Relaxed structures: P42/mnm V8N(110) on Pbca PdSe2(001)

2 cells of V8N(110) on 2 of PdSe2(001), with [001] along [100]; the film is strained by −2.2% and −3.8% in the plane and +2.9% along its normal. The learned potential PET-MAD placed the film on the substrate, for up to three pairs of terminations. DFT then relaxed up to 6 Å on each side of the interface, with the rest of the substrate held and the rest of the film rigid, and the same atoms of each slab alone.

The interface (8 N, 24 Pd, 48 Se and 64 V atoms), relaxed in r2SCAN+rVV10:
144
Lattice="5.7768 0 0 0 11.8019 0 0 0 48" pbc="T T F"
Se 3.528 2.279 7.046
Se 5.144 5.23 7.046
Se 3.528 8.18 7.046
Se 5.144 11.131 7.046
Pd 2.916 0.036 7.831
Pd 5.754 2.988 7.836
Pd 2.916 5.937 7.831
Pd 5.754 8.889 7.836
Se 0.643 0.716 8.49
Se 2.252 3.667 8.491
Se 0.643 6.617 8.49
Se 2.252 9.568 8.491
Se 3.531 0.692 10.857
Se 5.135 3.641 10.858
Se 3.531 6.592 10.857
Se 5.135 9.542 10.858
Pd 0 0 11.562
Pd 2.888 2.95 11.562
Pd 0 5.901 11.562
Pd 2.888 8.851 11.562
Se 0.646 2.25 12.284
Se 2.242 5.2 12.284
Se 0.646 8.151 12.284
Se 2.242 11.101 12.284
Se 3.534 2.25 14.713
Se 5.131 5.2 14.713
Se 3.534 8.151 14.713
Se 5.131 11.101 14.713
Pd 2.888 0 15.434
Pd 0 2.95 15.434
Pd 2.888 5.901 15.434
Pd 0 8.851 15.434
Se 0.646 0.701 16.156
Se 2.242 3.651 16.156
Se 0.646 6.601 16.156
Se 2.242 9.552 16.156
Se 3.534 0.701 18.585
Se 5.131 3.651 18.585
Se 3.534 6.601 18.585
Se 5.131 9.552 18.585
Pd 0 0 19.307
Pd 2.888 2.95 19.307
Pd 0 5.901 19.307
Pd 2.888 8.851 19.307
Se 0.646 2.25 20.029
Se 2.242 5.2 20.029
Se 0.646 8.151 20.029
Se 2.242 11.101 20.029
Se 3.534 2.25 22.458
Se 5.131 5.2 22.458
Se 3.534 8.151 22.458
Se 5.131 11.101 22.458
Pd 2.888 0 23.179
Pd 0 2.95 23.179
Pd 2.888 5.901 23.179
Pd 0 8.851 23.179
Se 2.239 3.694 23.818
Se 0.651 0.669 23.927
Se 0.647 6.605 23.926
Se 2.215 9.556 23.911
Se 5.31 3.125 25.852
Pd 2.708 8.6 26.104
Pd 3.267 4.407 26.181
Pd 4.502 0.926 26.499
Se 2.344 2.088 26.712
Se 4.146 6.656 26.663
Se 3.971 10.427 27.181
Se 1.196 5.353 27.38
Se 0.903 8.362 27.734
Se 0.978 11.388 27.778
V 2.623 6.813 28.632
Pd 2.51 3.679 28.747
V 2.602 0.968 28.884
V 5.336 6.714 28.858
V 2.513 9.756 28.983
V 5.262 0.932 29.098
Se 5.223 3.592 29.076
V 5.315 9.753 29.151
V 1.033 5.285 30.161
V 3.888 5.299 30.302
V 1.041 2.273 30.39
V 3.862 2.254 30.532
V 1.038 8.183 30.45
V 3.908 8.192 30.453
V 1.022 11.212 30.489
V 3.909 11.186 30.552
V 2.425 3.817 31.674
V 5.37 3.823 31.676
V 2.463 6.669 31.832
V 5.372 6.668 31.849
V 2.453 0.858 31.956
V 5.364 0.856 31.974
V 2.463 9.659 32.096
V 5.366 9.661 32.106
V 1.023 2.422 33.547
V 3.91 2.426 33.537
V 1.022 5.134 33.544
V 3.909 5.136 33.514
V 1.032 7.781 33.515
V 3.916 7.783 33.515
N 1.025 9.651 33.542
N 3.912 9.651 33.536
N 2.469 3.782 33.584
N 5.353 3.779 33.581
V 1.027 11.526 33.557
V 3.911 11.525 33.56
V 2.467 9.669 34.971
V 5.356 9.669 34.971
V 2.469 0.878 35.194
V 5.358 0.878 35.194
V 2.468 6.655 35.19
V 5.356 6.655 35.19
V 2.468 3.765 35.495
V 5.356 3.765 35.495
V 1.024 8.169 36.605
V 3.913 8.169 36.605
V 1.025 11.164 36.607
V 3.913 11.164 36.607
V 1.025 2.257 36.77
V 3.913 2.257 36.77
V 1.025 5.276 36.766
V 3.914 5.276 36.766
V 2.469 9.665 37.952
V 5.357 9.665 37.952
V 2.467 0.774 38.182
V 5.355 0.774 38.182
V 2.468 6.754 38.182
V 5.356 6.754 38.182
V 2.468 3.769 38.373
V 5.356 3.769 38.373
V 1.019 8.373 39.677
V 3.907 8.373 39.677
V 1.018 10.957 39.676
V 3.906 10.957 39.676
N 1.023 3.764 39.766
N 3.912 3.764 39.766
V 1.024 1.832 39.871
V 3.912 1.832 39.871
V 1.024 5.696 39.873
V 3.913 5.696 39.873
N 2.461 9.665 40.037
N 5.35 9.665 40.037
V 2.469 3.76 41.033
V 5.357 3.76 41.033

The strained slab of P42/mnm V8N(110) alone (8 N and 64 V atoms), relaxed in r2SCAN+rVV10:
72
Lattice="5.7768 0 0 0 11.8019 0 0 0 25.6" pbc="T T F"
V 2.487 0.585 6.809
V 5.375 0.585 6.809
V 2.488 6.918 6.809
V 5.376 6.918 6.809
V 2.487 9.653 6.889
V 5.375 9.653 6.889
V 1.042 2.24 7.959
V 3.931 2.24 7.959
V 1.043 5.264 7.959
V 3.932 5.264 7.959
V 1.043 8.152 8.301
V 3.932 8.152 8.301
V 1.043 11.154 8.302
V 3.931 11.154 8.302
V 2.487 3.751 9.378
V 5.375 3.751 9.378
V 2.487 0.899 9.635
V 5.376 0.899 9.635
V 2.487 6.604 9.634
V 5.375 6.604 9.634
V 2.487 9.653 9.882
V 5.376 9.653 9.882
V 1.043 2.401 11.281
V 3.931 2.401 11.281
N 2.487 3.752 11.313
N 5.375 3.752 11.313
V 1.043 5.102 11.28
V 3.931 5.102 11.28
V 1.043 7.774 11.302
V 3.931 7.774 11.302
N 1.043 9.653 11.308
N 3.931 9.653 11.308
V 1.044 11.533 11.303
V 3.932 11.533 11.303
V 2.487 9.654 12.72
V 5.375 9.654 12.72
V 2.489 0.863 12.943
V 5.377 0.863 12.943
V 2.487 6.641 12.938
V 5.375 6.641 12.938
V 2.487 3.75 13.244
V 5.376 3.75 13.244
V 1.044 8.154 14.353
V 3.932 8.154 14.353
V 1.044 11.149 14.356
V 3.933 11.149 14.356
V 1.044 2.242 14.519
V 3.932 2.242 14.519
V 1.044 5.261 14.515
V 3.933 5.261 14.515
V 2.488 9.65 15.7
V 5.377 9.65 15.7
V 2.486 0.759 15.93
V 5.374 0.759 15.93
V 2.487 6.739 15.931
V 5.375 6.739 15.931
V 2.487 3.754 16.122
V 5.375 3.754 16.122
V 1.038 8.358 17.426
V 3.926 8.358 17.426
V 1.037 10.942 17.424
V 3.925 10.942 17.424
N 1.042 3.749 17.514
N 3.931 3.749 17.514
V 1.043 1.817 17.62
V 3.931 1.817 17.62
V 1.043 5.681 17.621
V 3.932 5.681 17.621
N 2.481 9.651 17.786
N 5.369 9.651 17.786
V 2.488 3.745 18.781
V 5.376 3.745 18.781

The interface (8 N, 24 Pd, 48 Se and 64 V atoms), relaxed in r2SCAN+rVV10:
144
Lattice="5.7768 0 0 0 11.8019 0 0 0 48" pbc="T T F"
Se 3.528 2.279 6.852
Se 5.144 5.23 6.853
Se 3.528 8.18 6.852
Se 5.144 11.131 6.853
Pd 2.916 0.036 7.638
Pd 5.754 2.988 7.642
Pd 2.916 5.937 7.638
Pd 5.754 8.889 7.642
Se 0.643 0.716 8.297
Se 2.252 3.667 8.297
Se 0.643 6.617 8.297
Se 2.252 9.568 8.297
Se 3.531 0.692 10.663
Se 5.135 3.641 10.664
Se 3.531 6.592 10.663
Se 5.135 9.542 10.664
Pd 0 0 11.368
Pd 2.888 2.95 11.368
Pd 0 5.901 11.368
Pd 2.888 8.851 11.368
Se 0.646 2.25 12.09
Se 2.242 5.2 12.09
Se 0.646 8.151 12.09
Se 2.242 11.101 12.09
Se 3.534 2.25 14.519
Se 5.131 5.2 14.519
Se 3.534 8.151 14.519
Se 5.131 11.101 14.519
Pd 2.888 0 15.241
Pd 0 2.95 15.241
Pd 2.888 5.901 15.241
Pd 0 8.851 15.241
Se 0.646 0.701 15.963
Se 2.242 3.651 15.963
Se 0.646 6.601 15.963
Se 2.242 9.552 15.963
Se 3.534 0.701 18.391
Se 5.131 3.651 18.391
Se 3.534 6.601 18.391
Se 5.131 9.552 18.391
Pd 0 0 19.113
Pd 2.888 2.95 19.113
Pd 0 5.901 19.113
Pd 2.888 8.851 19.113
Se 0.646 2.25 19.835
Se 2.242 5.2 19.835
Se 0.646 8.151 19.835
Se 2.242 11.101 19.835
Se 3.534 2.25 22.264
Se 5.131 5.2 22.264
Se 3.534 8.151 22.264
Se 5.131 11.101 22.264
Pd 2.888 0 22.986
Pd 0 2.95 22.986
Pd 2.888 5.901 22.986
Pd 0 8.851 22.986
Se 2.254 3.647 23.742
Se 2.263 9.591 23.684
Se 0.661 0.704 23.775
Se 0.626 6.552 23.784
Se 5.522 9.381 25.452
Se 3.033 7.384 25.776
Pd 4.694 5.586 25.922
Pd 0.582 11.59 26.232
Se 5.215 3.371 26.746
Se 3.719 11.724 26.783
Pd 3.715 9.201 27.404
Se 0.513 6.482 27.776
V 3.047 6.419 27.903
Se 0.859 9.572 28.018
Se 1.039 1.274 28.224
Pd 3.718 1.949 28.194
V 4.906 4.716 28.734
V 5.147 11.261 28.807
V 2.417 11.206 28.896
Se 2.422 4.363 29.011
V 5.109 7.97 29.302
V 2.279 8.142 29.352
V 0.873 6.071 30.387
V 3.662 6.078 30.578
N 2.336 2.057 30.743
N 5.215 2.098 30.673
V 0.88 3.381 30.745
N 0.809 7.956 30.69
N 3.71 8.002 30.691
V 0.808 9.898 30.671
V 3.764 9.912 30.664
V 0.874 0.817 30.78
V 3.774 0.787 30.764
V 3.788 3.348 30.807
V 2.262 7.925 32.076
V 5.17 7.956 32.074
V 5.197 4.981 32.252
V 2.295 10.955 32.311
V 5.19 10.957 32.336
V 2.284 4.996 32.36
V 2.313 2.087 32.698
V 5.21 2.058 32.684
V 0.844 6.433 33.719
V 3.743 6.426 33.711
V 0.854 9.449 33.721
V 3.733 9.453 33.731
V 0.863 0.514 33.923
V 3.748 0.511 33.919
V 0.852 3.578 33.931
V 3.763 3.573 33.936
V 2.299 7.931 35.039
V 5.188 7.931 35.039
V 2.3 5.042 35.341
V 5.188 5.042 35.341
V 2.299 10.822 35.343
V 5.187 10.822 35.343
V 2.296 2.033 35.522
V 5.185 2.033 35.522
N 0.853 2.032 36.934
N 3.741 2.032 36.934
V 0.854 0.161 36.967
V 3.742 0.161 36.967
V 0.854 3.904 36.967
V 3.742 3.904 36.967
V 0.853 6.586 37.002
V 3.741 6.586 37.002
N 2.298 7.933 36.979
N 5.186 7.933 36.979
V 0.856 9.28 37.004
V 3.744 9.28 37.004
V 2.296 2.034 38.377
V 5.185 2.034 38.377
V 2.3 5.051 38.593
V 5.189 5.051 38.593
V 2.299 10.812 38.591
V 5.187 10.812 38.591
V 2.297 7.929 38.915
V 5.186 7.929 38.915
V 0.853 0.545 40.002
V 3.741 0.545 40.002
V 0.855 3.515 40.005
V 3.743 3.515 40.005
V 0.85 6.308 40.096
V 3.738 6.308 40.096
V 0.852 9.548 40.093
V 3.74 9.548 40.093
V 2.293 2.023 41.218
V 5.182 2.023 41.218

The strained slab of P42/mnm V8N(110) alone (8 N and 64 V atoms), relaxed in r2SCAN+rVV10:
72
Lattice="5.7768 0 0 0 11.8019 0 0 0 25.6" pbc="T T F"
V 2.311 5.198 6.773
V 5.2 5.198 6.773
V 2.312 10.697 6.764
V 5.2 10.697 6.764
V 2.311 7.962 6.992
V 5.2 7.962 6.992
N 2.307 2.052 8.001
N 5.196 2.052 8.001
V 0.863 0.751 8.232
V 3.751 0.751 8.232
V 0.863 3.356 8.237
V 3.751 3.356 8.237
V 0.867 6.065 8.331
V 3.755 6.065 8.331
N 0.867 7.958 8.28
N 3.755 7.958 8.28
V 0.867 9.849 8.335
V 3.755 9.849 8.335
V 2.311 7.955 9.741
V 5.199 7.955 9.741
V 2.309 4.891 9.921
V 5.198 4.891 9.921
V 2.309 11.02 9.924
V 5.198 11.02 9.924
V 2.306 2.054 10.094
V 5.195 2.054 10.094
V 0.866 6.429 11.342
V 3.754 6.429 11.342
V 0.865 9.48 11.344
V 3.754 9.48 11.344
V 0.863 0.565 11.478
V 3.751 0.565 11.478
V 0.863 3.543 11.476
V 3.752 3.543 11.476
V 2.309 7.953 12.613
V 5.197 7.953 12.613
V 2.31 5.065 12.916
V 5.198 5.065 12.916
V 2.309 10.844 12.918
V 5.197 10.844 12.918
V 2.306 2.055 13.096
V 5.195 2.055 13.096
V 0.864 0.183 14.541
V 3.752 0.183 14.541
N 0.863 2.054 14.509
N 3.751 2.054 14.509
V 0.864 3.926 14.541
V 3.752 3.926 14.541
V 0.863 6.608 14.576
V 3.751 6.608 14.576
N 2.308 7.956 14.553
N 5.196 7.956 14.553
V 0.865 9.302 14.579
V 3.754 9.302 14.579
V 2.306 2.056 15.951
V 5.195 2.056 15.951
V 2.31 5.073 16.168
V 5.199 5.073 16.168
V 2.309 10.834 16.165
V 5.197 10.834 16.165
V 2.307 7.951 16.489
V 5.196 7.951 16.489
V 0.862 0.567 17.576
V 3.751 0.567 17.576
V 0.864 3.537 17.579
V 3.753 3.537 17.579
V 0.859 6.331 17.671
V 3.748 6.331 17.671
V 0.862 9.57 17.667
V 3.75 9.57 17.667
V 2.303 2.045 18.793
V 5.192 2.045 18.793

The interface (8 N, 24 Pd, 48 Se and 64 V atoms), relaxed in r2SCAN+rVV10:
144
Lattice="5.7768 0 0 0 11.8019 0 0 0 48" pbc="T T F"
Se 3.528 2.279 6.974
Se 5.144 5.23 6.975
Se 3.528 8.18 6.974
Se 5.144 11.131 6.975
Pd 2.916 0.036 7.76
Pd 5.754 2.988 7.764
Pd 2.916 5.937 7.76
Pd 5.754 8.889 7.764
Se 0.643 0.716 8.419
Se 2.252 3.667 8.419
Se 0.643 6.617 8.419
Se 2.252 9.568 8.419
Se 3.531 0.692 10.785
Se 5.135 3.641 10.787
Se 3.531 6.592 10.785
Se 5.135 9.542 10.787
Pd 0 0 11.49
Pd 2.888 2.95 11.49
Pd 0 5.901 11.49
Pd 2.888 8.851 11.49
Se 0.646 2.25 12.212
Se 2.242 5.2 12.212
Se 0.646 8.151 12.212
Se 2.242 11.101 12.212
Se 3.534 2.25 14.641
Se 5.131 5.2 14.641
Se 3.534 8.151 14.641
Se 5.131 11.101 14.641
Pd 2.888 0 15.363
Pd 0 2.95 15.363
Pd 2.888 5.901 15.363
Pd 0 8.851 15.363
Se 0.646 0.701 16.085
Se 2.242 3.651 16.085
Se 0.646 6.601 16.085
Se 2.242 9.552 16.085
Se 3.534 0.701 18.514
Se 5.131 3.651 18.514
Se 3.534 6.601 18.514
Se 5.131 9.552 18.514
Pd 0 0 19.235
Pd 2.888 2.95 19.235
Pd 0 5.901 19.235
Pd 2.888 8.851 19.235
Se 0.646 2.25 19.957
Se 2.242 5.2 19.957
Se 0.646 8.151 19.957
Se 2.242 11.101 19.957
Se 3.534 2.25 22.386
Se 5.131 5.2 22.386
Se 3.534 8.151 22.386
Se 5.131 11.101 22.386
Pd 2.888 0 23.108
Pd 0 2.95 23.108
Pd 2.888 5.901 23.108
Pd 0 8.851 23.108
Se 0.645 0.708 23.789
Se 2.227 9.531 23.817
Se 2.259 3.649 23.857
Se 0.642 6.595 23.861
Se 3.37 0.099 25.901
Se 5.154 10.414 26.22
Se 5.455 3.013 26.35
Se 4.197 6.426 26.938
Pd 3.266 2.25 27.03
Se 1.235 7.816 27.118
Pd 3.546 8.873 27.343
Se 1.005 1.506 27.607
Pd 5.361 4.538 28.303
Se 2.476 4.269 28.621
Pd 5.37 10.542 28.714
V 2.537 6.794 28.855
V 5.375 7.264 28.895
Se 2.431 10.575 28.99
V 0.967 2.695 30.071
N 2.437 1.448 30.246
N 5.269 1.454 30.193
V 3.845 2.756 30.237
V 3.927 9.063 30.196
V 0.962 5.294 30.33
N 1.036 7.192 30.271
N 3.896 7.183 30.274
V 1.004 9.077 30.262
V 0.956 0.183 30.438
V 3.875 0.167 30.43
V 3.979 5.28 30.386
V 2.46 7.219 31.7
V 5.343 7.239 31.714
V 2.436 10.238 31.881
V 5.32 10.259 31.886
V 2.433 4.247 32.033
V 5.348 4.233 32.018
V 2.406 1.442 32.243
V 5.322 1.434 32.224
V 0.997 8.783 33.311
V 3.884 8.781 33.309
V 0.999 5.754 33.364
V 3.886 5.758 33.365
V 0.979 11.639 33.512
V 3.871 11.638 33.495
V 0.983 2.872 33.598
V 3.87 2.869 33.569
V 2.437 7.268 34.645
V 5.326 7.268 34.643
V 2.432 4.366 34.944
V 5.321 4.366 34.944
V 2.431 10.145 34.946
V 5.32 10.145 34.946
V 2.43 1.356 35.165
V 5.319 1.356 35.165
N 0.987 1.357 36.564
N 3.875 1.357 36.564
V 0.986 3.239 36.574
V 3.875 3.239 36.574
V 0.986 5.91 36.581
V 3.875 5.91 36.581
N 2.431 7.255 36.588
N 5.319 7.255 36.588
V 0.988 8.601 36.584
V 3.877 8.601 36.584
V 0.987 11.277 36.574
V 3.875 11.277 36.574
V 2.43 1.354 37.985
V 5.319 1.354 37.985
V 2.432 4.396 38.227
V 5.32 4.396 38.227
V 2.432 10.116 38.224
V 5.32 10.116 38.224
V 2.432 7.251 38.53
V 5.32 7.251 38.53
V 0.987 2.83 39.569
V 3.876 2.83 39.569
V 0.989 11.675 39.569
V 3.877 11.675 39.569
V 0.986 5.716 39.877
V 3.874 5.716 39.877
V 0.99 8.789 39.869
V 3.878 8.789 39.869
V 2.431 1.349 40.962
V 5.319 1.349 40.962
V 2.427 4.099 41.065
V 5.315 4.099 41.065
V 2.433 10.401 41.065
V 5.321 10.401 41.065

The strained slab of P42/mnm V8N(110) alone (8 N and 64 V atoms), relaxed in r2SCAN+rVV10:
72
Lattice="5.7768 0 0 0 11.8019 0 0 0 25.6" pbc="T T F"
V 2.459 7.229 6.804
V 5.347 7.228 6.804
N 2.463 1.328 7.787
N 5.352 1.328 7.787
V 1.015 5.296 7.985
V 3.903 5.296 7.985
N 1.015 7.229 8.038
N 3.904 7.229 8.039
V 1.015 9.162 7.985
V 3.904 9.161 7.985
V 1.019 0.052 8.13
V 3.908 0.052 8.13
V 1.019 2.603 8.13
V 3.908 2.603 8.13
V 2.459 7.229 9.464
V 5.348 7.229 9.464
V 2.461 4.247 9.652
V 5.35 4.247 9.652
V 2.461 10.211 9.653
V 5.35 10.211 9.653
V 2.463 1.328 9.885
V 5.351 1.328 9.885
V 1.017 5.709 11.082
V 3.906 5.709 11.082
V 1.017 8.75 11.082
V 3.905 8.75 11.082
V 1.018 2.826 11.241
V 3.906 2.826 11.241
V 1.018 11.632 11.242
V 3.906 11.632 11.242
V 2.462 7.23 12.366
V 5.35 7.23 12.366
V 2.463 4.34 12.657
V 5.351 4.34 12.657
V 2.462 10.119 12.659
V 5.35 10.119 12.659
V 2.461 1.33 12.879
V 5.349 1.33 12.879
N 1.017 1.33 14.278
N 3.906 1.33 14.278
V 1.017 3.212 14.288
V 3.905 3.212 14.288
V 1.017 5.884 14.295
V 3.905 5.884 14.295
N 2.461 7.229 14.302
N 5.349 7.229 14.302
V 1.019 8.575 14.297
V 3.907 8.575 14.297
V 1.017 11.25 14.288
V 3.905 11.25 14.288
V 2.461 1.328 15.699
V 5.349 1.328 15.699
V 2.462 4.37 15.94
V 5.351 4.37 15.94
V 2.462 10.09 15.938
V 5.351 10.09 15.938
V 2.462 7.225 16.244
V 5.351 7.225 16.244
V 1.018 2.804 17.283
V 3.906 2.804 17.283
V 1.019 11.649 17.282
V 3.907 11.649 17.282
V 1.016 5.69 17.59
V 3.905 5.69 17.59
V 1.021 8.763 17.583
V 3.909 8.763 17.583
V 2.462 1.323 18.676
V 5.35 1.323 18.676
V 2.458 4.073 18.779
V 5.346 4.073 18.779
V 2.463 10.375 18.778
V 5.352 10.375 18.778
